Relaxed structures from a DFT study of BuSH adsorbed on bare NiSi(010), in the setting Pnma, whose b is the shortest axis

They can include metastable forms and reference structures, such as a clean host or a free molecule. Learned potentials proposed many of the starting structures, and made any amorphous part.

A slab (C4H10Ni40SSi40), relaxed in rev-vdW-DF2 with the first 32 atoms held:
95
Lattice="10.2708 0 0 0 11.1947 0 0 0 28.252" pbc="T T F"
Si 4.219 0.472 5.045
Si 9.354 0.472 5.045
Si 1.651 2.326 5.045
Si 6.787 2.326 5.045
Ni 5.093 3.853 5.045
Ni 10.229 3.853 5.045
Ni 2.526 4.543 5.045
Ni 7.661 4.543 5.045
Si 4.219 6.07 5.045
Si 9.354 6.07 5.045
Si 1.651 7.924 5.045
Si 6.787 7.924 5.045
Ni 5.093 9.451 5.045
Ni 10.229 9.451 5.045
Ni 2.526 10.139 5.045
Ni 7.661 10.139 5.045
Ni 2.609 1.055 6.734
Ni 7.745 1.055 6.734
Ni 0.041 1.744 6.734
Ni 5.177 1.744 6.734
Si 3.484 3.271 6.734
Si 8.62 3.271 6.734
Si 0.916 5.125 6.734
Si 6.052 5.125 6.734
Ni 2.609 6.652 6.734
Ni 7.745 6.652 6.734
Ni 0.041 7.341 6.734
Ni 5.177 7.341 6.734
Si 3.484 8.869 6.734
Si 8.62 8.869 6.734
Si 0.916 10.723 6.734
Si 6.052 10.723 6.734
Si 9.319 0.49 8.412
Si 1.653 2.297 8.434
Ni 5.085 3.814 8.412
Ni 10.214 3.822 8.409
Ni 2.509 4.504 8.435
Ni 7.635 4.493 8.437
Si 4.203 6.028 8.371
Si 9.339 6.006 8.359
Si 1.643 7.981 8.366
Si 6.747 7.98 8.351
Ni 5.072 9.492 8.411
Ni 10.215 9.488 8.432
Ni 2.52 10.178 8.421
Ni 7.64 10.174 8.428
Si 4.205 0.525 8.47
Si 6.768 2.273 8.454
Ni 7.718 6.662 9.92
Si 0.898 5.178 10.045
Si 6.008 5.164 10.045
Ni 2.607 6.663 9.98
Ni 0.044 7.322 9.959
Ni 5.168 7.323 10.007
Si 8.601 8.807 10.035
Ni 0.025 1.737 10.07
Si 3.532 3.267 10.139
Si 3.498 8.846 10.063
Si 0.953 10.728 10.149
Ni 2.599 1.095 10.218
Ni 7.747 1.087 10.215
Ni 5.195 1.708 10.245
Si 8.609 3.251 10.162
Si 6.083 10.706 10.155
Ni 10.131 4.043 11.625
Ni 2.465 4.601 11.595
Ni 7.598 4.674 11.555
Ni 5.09 9.329 11.642
Ni 10.208 9.296 11.565
Ni 7.654 10.014 11.641
Si 9.403 0.267 11.713
Si 1.517 2.479 11.747
Ni 5.027 3.993 11.661
Si 9.293 6.217 11.732
Si 1.72 7.875 11.73
Si 6.869 7.852 11.734
Ni 2.507 10.034 11.656
Si 4.237 0.275 11.769
Si 4.187 6.138 11.757
Si 6.763 2.509 11.866
H 7.033 1.889 13.213
S 0.18 1.445 13.401
H 1.805 10.893 13.709
H 9.804 9.884 14.184
C 1.075 0.173 14.398
H 1.661 8.799 14.984
C 0.141 10.329 14.995
H 1.636 0.736 15.161
H 9.727 7.639 15.321
C 0.918 9.208 15.692
H 9.704 10.805 15.696
C 10.267 8.089 16.17
H 1.49 9.623 16.54
H 0.563 7.29 16.668
H 9.517 8.465 16.882

A slab (C4H10Ni40SSi40), relaxed in vdW-DF2 with the first 32 atoms held:
95
Lattice="10.5823 0 0 0 11.5342 0 0 0 29.1088" pbc="T T F"
Si 4.347 0.486 5.198
Si 9.638 0.486 5.198
Si 1.701 2.396 5.198
Si 6.992 2.396 5.198
Ni 5.248 3.97 5.198
Ni 10.54 3.97 5.198
Ni 2.602 4.68 5.198
Ni 7.894 4.68 5.198
Si 4.347 6.254 5.198
Si 9.638 6.254 5.198
Si 1.701 8.164 5.198
Si 6.992 8.164 5.198
Ni 5.248 9.738 5.198
Ni 10.54 9.738 5.198
Ni 2.602 10.447 5.198
Ni 7.894 10.447 5.198
Ni 2.688 1.087 6.938
Ni 7.98 1.087 6.938
Ni 0.043 1.796 6.938
Ni 5.334 1.796 6.938
Si 3.59 3.37 6.938
Si 8.881 3.37 6.938
Si 0.944 5.28 6.938
Si 6.236 5.28 6.938
Ni 2.688 6.854 6.938
Ni 7.98 6.854 6.938
Ni 0.043 7.564 6.938
Ni 5.334 7.564 6.938
Si 3.59 9.138 6.938
Si 8.881 9.138 6.938
Si 0.944 11.048 6.938
Si 6.236 11.048 6.938
Si 9.591 0.467 8.626
Ni 10.545 3.983 8.647
Si 4.314 6.225 8.634
Si 9.601 6.204 8.625
Si 1.673 8.209 8.629
Si 6.939 8.201 8.619
Si 4.324 0.498 8.694
Si 1.693 2.406 8.653
Si 6.963 2.383 8.673
Ni 5.258 3.974 8.65
Ni 2.606 4.635 8.681
Ni 7.884 4.625 8.691
Ni 5.248 9.785 8.657
Ni 10.544 9.785 8.689
Ni 2.617 10.438 8.663
Ni 7.891 10.434 8.671
Ni 0.019 1.766 10.309
Si 0.945 5.362 10.345
Ni 2.662 6.893 10.332
Ni 7.921 6.886 10.294
Ni 0.013 7.518 10.309
Si 8.861 9.045 10.344
Si 3.663 3.329 10.385
Si 8.883 3.294 10.41
Si 6.191 5.346 10.354
Ni 5.293 7.514 10.359
Si 3.618 9.088 10.368
Si 0.996 11.119 10.409
Si 6.27 11.083 10.417
Ni 7.964 1.145 10.465
Ni 2.674 1.16 10.472
Ni 5.336 1.727 10.507
Ni 7.833 4.699 11.813
Ni 10.532 9.681 11.797
Ni 5.189 4.062 11.93
Ni 10.461 4.101 11.859
Ni 2.547 4.635 11.873
Ni 5.24 9.726 11.914
Ni 2.601 10.384 11.911
Ni 7.898 10.371 11.901
Si 9.678 0.299 12.015
Si 1.712 8.237 12.048
Si 4.338 0.33 12.121
Si 1.539 2.514 12.063
Si 4.267 6.184 12.107
Si 9.54 6.235 12.059
Si 7.002 8.241 12.06
Si 6.935 2.556 12.179
H 7.197 1.908 13.502
S 0.107 1.465 13.782
H 1.648 11.168 14.233
H 9.878 10.28 14.669
C 0.923 0.154 14.864
C 10.487 10.713 15.47
H 1.462 0.719 15.628
H 1.318 9.074 15.57
H 9.618 8.071 15.912
H 9.803 11.252 16.134
C 0.597 9.562 16.236
C 10.165 8.52 16.746
H 1.169 9.97 17.076
H 0.085 7.716 17.288
H 9.435 8.976 17.42
